Relaxed structures: Pm-3m TiRu(100) on Fm-3m TiC(100)

5 cells of TiRu(100) on 5 of TiC(100), with [01-2] along [01-3]; the film is strained by −0.1% and −0.1% in the plane and +0.2% along its normal. The learned potential PET-MAD placed the film on the substrate, for up to three pairs of terminations. DFT then relaxed up to 6 Å on each side of the interface, with the rest of the substrate held and the rest of the film rigid, and the same atoms of each slab alone.

The interface (30 C, 20 Ru and 50 Ti atoms), relaxed in r2SCAN+rVV10:
100
Lattice="3.0589 6.1178 0 -6.1178 3.0589 0 0 0 38.4" pbc="T T F"
C -0.001 0 7.456
C -3.06 3.059 7.456
C -0.001 3.059 7.456
C -3.06 6.118 7.456
C -0.001 6.118 7.456
Ti -1.531 1.53 7.556
Ti -4.59 4.589 7.556
Ti -1.531 4.589 7.556
Ti 1.528 4.589 7.556
Ti -1.531 7.648 7.556
Ti -0.001 0.002 9.646
C -1.531 1.529 9.629
Ti -3.06 3.061 9.646
Ti -0.001 3.061 9.646
C -4.59 4.588 9.629
C -1.531 4.588 9.629
C 1.528 4.588 9.629
Ti -3.06 6.12 9.646
Ti -0.001 6.12 9.646
C -1.531 7.647 9.629
Ti -1.531 1.532 11.79
C -3.059 3.058 11.782
C 0 3.058 11.782
Ti -4.589 4.591 11.79
Ti -1.531 4.591 11.79
Ti 1.528 4.591 11.79
C -3.059 6.117 11.782
C 0 6.117 11.782
C 3.059 6.117 11.782
Ti -1.53 7.65 11.79
Ti -0.001 0.001 13.924
Ti -3.072 3.048 13.923
Ti 0.011 3.047 13.923
Ti -3.071 6.131 13.923
Ti 0.012 6.13 13.923
C -1.531 1.527 13.96
C -4.592 4.59 13.96
C -1.53 4.589 13.977
C 1.532 4.589 13.961
C -1.53 7.651 13.96
Ti -1.531 4.589 15.982
C -0.001 0 16.079
Ti -1.537 1.561 16.067
C -3.051 3.068 16.146
C -0.01 3.069 16.146
Ti -4.558 4.596 16.067
Ti 1.497 4.582 16.067
C -3.051 6.11 16.146
C -0.01 6.109 16.147
Ti -1.524 7.616 16.067
Ti 0 0.001 18.025
Ti 0.051 2.948 18.224
Ti -3.171 3.007 18.223
Ti -3.113 6.229 18.225
Ti 0.11 6.172 18.225
C -1.51 1.544 18.41
C -4.575 4.569 18.406
C 1.513 4.61 18.414
C -1.551 7.632 18.409
C -1.539 4.588 19.62
Ti -1.722 2.455 20.455
Ti 0.592 4.399 20.457
Ti -3.671 4.771 20.455
Ti -1.349 6.718 20.456
Ti 3.042 6.109 20.574
Ru 0.299 2.148 21.989
Ru -3.976 2.748 21.989
Ru -1.539 4.586 21.974
Ru 0.898 6.423 21.989
Ru -3.376 7.022 21.99
Ti -1.839 2.439 23.546
Ti 0.607 4.285 23.547
Ti -3.686 4.885 23.546
Ti -1.239 6.732 23.547
Ti 3.049 6.115 23.555
Ru 0.296 2.14 25.035
Ru -3.985 2.75 25.035
Ru -1.539 4.585 25.022
Ru 0.906 6.42 25.035
Ru -3.374 7.031 25.035
Ti -1.846 2.444 26.613
Ti 0.601 4.28 26.613
Ti -3.681 4.891 26.613
Ti 3.049 6.115 26.613
Ti -1.234 6.727 26.613
Ru 0.297 2.137 28.076
Ru -3.985 2.749 28.076
Ru -1.538 4.585 28.076
Ru 0.909 6.42 28.076
Ru -3.374 7.032 28.076
Ti -1.845 2.441 29.723
Ti 0.602 4.276 29.723
Ti -3.681 4.888 29.723
Ti 3.049 6.112 29.723
Ti -1.233 6.723 29.723
Ru 0.299 2.137 30.956
Ru -3.984 2.749 30.956
Ru -1.537 4.585 30.956
Ru 0.91 6.42 30.956
Ru -3.372 7.032 30.956

The strained slab of Pm-3m TiRu(100) alone (20 Ru and 20 Ti atoms), relaxed in r2SCAN+rVV10:
40
Lattice="3.0589 6.1178 0 -6.1178 3.0589 0 0 0 24" pbc="T T F"
Ti -1.847 2.444 6.79
Ti 0.6 4.279 6.79
Ti -3.682 4.891 6.79
Ti 3.047 6.114 6.79
Ti -1.235 6.726 6.79
Ru 0.294 2.138 8.173
Ru -3.988 2.749 8.173
Ru -1.541 4.585 8.173
Ru 0.906 6.42 8.173
Ru -3.377 7.032 8.173
Ti -1.847 2.444 9.813
Ti 0.6 4.279 9.813
Ti -3.683 4.891 9.813
Ti 3.047 6.115 9.813
Ti -1.235 6.726 9.813
Ru 0.294 2.138 11.27
Ru -3.988 2.75 11.27
Ru -1.541 4.585 11.27
Ru 0.906 6.42 11.27
Ru -3.377 7.032 11.27
Ti -1.847 2.444 12.866
Ti 0.6 4.279 12.866
Ti -3.683 4.891 12.866
Ti 3.047 6.115 12.866
Ti -1.236 6.726 12.866
Ru 0.295 2.137 14.329
Ru -3.987 2.749 14.329
Ru -1.54 4.584 14.329
Ru 0.907 6.42 14.329
Ru -3.375 7.031 14.329
Ti -1.847 2.44 15.976
Ti 0.6 4.276 15.976
Ti -3.682 4.888 15.976
Ti 3.047 6.111 15.976
Ti -1.235 6.723 15.976
Ru 0.297 2.137 17.21
Ru -3.986 2.749 17.21
Ru -1.538 4.584 17.21
Ru 0.909 6.42 17.21
Ru -3.374 7.031 17.21

The interface (30 C, 20 Ru and 50 Ti atoms), relaxed in r2SCAN+rVV10:
100
Lattice="3.0589 6.1178 0 -6.1178 3.0589 0 0 0 38.4" pbc="T T F"
C -0.001 0 7.513
C -3.06 3.059 7.513
C -0.001 3.059 7.513
C -3.06 6.118 7.513
C -0.001 6.118 7.513
Ti -1.531 1.53 7.613
Ti -4.59 4.589 7.613
Ti -1.531 4.589 7.613
Ti 1.528 4.589 7.613
Ti -1.531 7.648 7.613
Ti -0.001 0.002 9.702
C -1.531 1.529 9.686
Ti -3.06 3.061 9.702
Ti -0.001 3.061 9.702
C -4.59 4.588 9.686
C -1.531 4.588 9.686
C 1.528 4.588 9.686
Ti -3.06 6.12 9.702
Ti -0.001 6.12 9.702
C -1.531 7.647 9.686
Ti -1.531 1.532 11.847
C -3.059 3.058 11.839
C 0 3.058 11.839
Ti -4.589 4.591 11.847
Ti -1.531 4.591 11.847
Ti 1.528 4.591 11.847
C -3.059 6.117 11.839
C 0 6.117 11.839
C 3.059 6.117 11.839
Ti -1.53 7.65 11.847
C -1.532 1.53 14.024
Ti -6.115 3.059 13.997
Ti -3.065 3.058 13.998
Ti 0.005 3.06 13.985
C -4.587 4.589 14.009
C -1.529 4.589 14.022
C 1.531 4.59 13.999
Ti -3.06 6.122 13.993
Ti 0.001 6.122 13.992
C -1.528 7.651 14.017
Ti -1.538 1.543 16.132
Ti -4.584 4.574 16.142
Ti -1.536 4.582 16.115
Ti 1.531 4.605 16.136
C -0.006 0.004 16.163
C -3.05 3.066 16.181
C -0.011 3.06 16.156
C -3.048 6.116 16.158
C 0 6.12 16.172
Ti -1.512 7.644 16.154
Ti 0.079 3.04 18.202
Ti 3.038 6.117 18.229
Ti -3.078 6.162 18.215
Ti -3.065 3.093 18.295
C -4.608 4.572 18.348
C 1.54 4.585 18.291
Ti -0.021 6.067 18.253
C -1.495 7.639 18.412
C -1.564 1.562 18.539
C -1.543 4.572 18.546
Ru -1.038 3.058 20.37
Ru -4.967 3.852 20.375
Ru 1.636 4.88 20.38
Ru -2.401 5.392 20.448
Ru -0.228 7.471 20.353
Ti -1.079 0.927 21.743
Ti 1.331 2.814 21.741
Ti -2.346 7.679 21.719
Ti -0.448 5.271 21.828
Ti -2.973 3.398 21.885
Ru -0.79 3.1 23.38
Ru -5.086 3.708 23.385
Ru 1.658 4.939 23.387
Ru -2.642 5.561 23.399
Ru -0.182 7.383 23.387
Ti -1.106 0.958 24.857
Ti 1.346 2.796 24.856
Ti -2.939 3.412 24.897
Ti -0.487 5.239 24.876
Ti -2.326 7.693 24.853
Ru -0.798 3.102 26.43
Ru -5.081 3.714 26.43
Ru 1.649 4.938 26.43
Ru -2.634 5.549 26.43
Ru -0.186 7.385 26.43
Ti -1.105 0.963 27.94
Ti 1.342 2.798 27.94
Ti -2.94 3.41 27.94
Ti -0.493 5.245 27.94
Ti -2.329 7.692 27.94
Ru -0.799 3.098 29.528
Ru -5.082 3.71 29.528
Ru 1.648 4.934 29.528
Ru -2.635 5.545 29.528
Ru -0.187 7.381 29.528
Ti -1.104 0.962 30.946
Ti 1.343 2.797 30.946
Ti -2.939 3.409 30.946
Ti -0.492 5.245 30.946
Ti -2.327 7.692 30.946

The strained slab of Pm-3m TiRu(100) alone (20 Ru and 20 Ti atoms), relaxed in r2SCAN+rVV10:
40
Lattice="3.0589 6.1178 0 -6.1178 3.0589 0 0 0 24" pbc="T T F"
Ru -0.787 3.108 6.781
Ru -5.07 3.72 6.781
Ru 1.66 4.943 6.781
Ru -2.623 5.555 6.781
Ru -0.176 7.39 6.781
Ti -1.094 0.966 8.019
Ti 1.353 2.802 8.019
Ti -2.929 3.413 8.019
Ti -0.482 5.249 8.019
Ti -2.317 7.696 8.019
Ru -0.788 3.108 9.683
Ru -5.07 3.72 9.683
Ru 1.659 4.943 9.683
Ru -2.623 5.555 9.683
Ru -0.176 7.391 9.683
Ti -1.093 0.967 11.11
Ti 1.354 2.803 11.11
Ti -2.929 3.415 11.11
Ti -0.482 5.25 11.11
Ti -2.317 7.697 11.11
Ru -0.787 3.108 12.696
Ru -5.07 3.72 12.696
Ru 1.66 4.944 12.696
Ru -2.623 5.555 12.696
Ru -0.176 7.391 12.696
Ti -1.094 0.969 14.206
Ti 1.353 2.804 14.206
Ti -2.93 3.416 14.206
Ti -0.482 5.251 14.206
Ti -2.318 7.698 14.206
Ru -0.788 3.104 15.794
Ru -5.071 3.716 15.794
Ru 1.659 4.94 15.794
Ru -2.624 5.551 15.794
Ru -0.177 7.387 15.794
Ti -1.093 0.968 17.212
Ti 1.354 2.803 17.212
Ti -2.928 3.415 17.212
Ti -0.481 5.25 17.212
Ti -2.317 7.698 17.212
